Relaxed crystal structures

Ti8CN7 (Fm-3m), relaxed in r2SCAN:
{"group": "Fm-3m", "cell": {"a": 8.488}, "sites": [["Ti", "8c", 0.25, 0.25, 0.25], ["Ti", "24e", 0.2475, 0, 0], ["C", "4a", 0, 0, 0], ["N", "4b", 0.5, 0.5, 0.5], ["N", "24d", 0, 0.25, 0.25]]}

Sc5TiN6 (C2/m), relaxed in r2SCAN:
{"group": "C2/m", "cell": {"a": 5.443, "b": 9.426, "c": 5.442, "beta": 109.5}, "sites": [["Sc", "2a", 0, 0, 0], ["Sc", "4g", 0, 0.3338, 0], ["Sc", "4h", 0, 0.1666, 0.5], ["Ti", "2d", 0, 0.5, 0.5], ["N", "4i", 0.2579, 0, 0.7439], ["N", "8j", 0.2431, 0.3382, 0.7441]]}

Ti8CN3 (C2/m), relaxed in r2SCAN:
{"group": "C2/m", "cell": {"a": 9.617, "b": 6.013, "c": 7.092, "beta": 132.74}, "sites": [["Ti", "4i", 0.2124, 0, 0.6663], ["Ti", "4i", 0.2895, 0, 0.3356], ["Ti", "8j", 0.0382, 0.2514, 0.8325], ["C", "2a", 0, 0, 0], ["N", "2b", 0, 0.5, 0], ["N", "4f", 0.25, 0.25, 0.5]]}

Ti8CN3 (Cmmm), relaxed in r2SCAN:
{"group": "Cmmm", "cell": {"a": 7.009, "b": 7, "c": 6.1}, "sites": [["Ti", "4g", 0.2985, 0, 0], ["Ti", "4h", 0.2978, 0, 0.5], ["Ti", "8n", 0, 0.2032, 0.2545], ["C", "2a", 0, 0, 0], ["N", "2d", 0, 0, 0.5], ["N", "4l", 0, 0.5, 0.2499]]}

Ti3VC4 (Cmmm), relaxed in r2SCAN:
{"group": "Cmmm", "cell": {"a": 6.057, "b": 8.547, "c": 3.025}, "sites": [["Ti", "2a", 0, 0, 0], ["Ti", "4f", 0.25, 0.25, 0.5], ["V", "2b", 0.5, 0, 0], ["C", "4h", 0.2564, 0, 0.5], ["C", "4i", 0, 0.2533, 0]]}

Ti8C4O3 (C2/m), relaxed in r2SCAN:
{"group": "C2/m", "cell": {"a": 8.567, "b": 8.607, "c": 6.041, "beta": 134.81}, "sites": [["Ti", "4g", 0, 0.2373, 0], ["Ti", "4h", 0, 0.2587, 0.5], ["Ti", "4i", 0.2509, 0, 0.4848], ["Ti", "4i", 0.2571, 0, 0.012], ["C", "2a", 0, 0, 0], ["C", "2d", 0, 0.5, 0.5], ["C", "4e", 0.25, 0.25, 0], ["O", "2b", 0, 0.5, 0], ["O", "4f", 0.25, 0.25, 0.5]]}

Ti8C4O3 (R-3m), relaxed in r2SCAN:
{"group": "R-3m", "cell": {"a": 6.077, "c": 14.886}, "sites": [["Ti", "6c", 0, 0, 0.2408], ["Ti", "18h", 0.4974, 0.5026, 0.245], ["C", "3b", 0, 0, 0.5], ["C", "9d", 0.5, 0, 0.5], ["O", "9e", 0.5, 0, 0]]}

Ti3N2 (P-3m1), relaxed in r2SCAN:
{"group": "P-3m1", "cell": {"a": 3.011, "c": 7.171}, "sites": [["Ti", "1a", 0, 0, 0], ["Ti", "2d", "1/3", "2/3", 0.326], ["N", "2d", "1/3", "2/3", 0.8268]]}
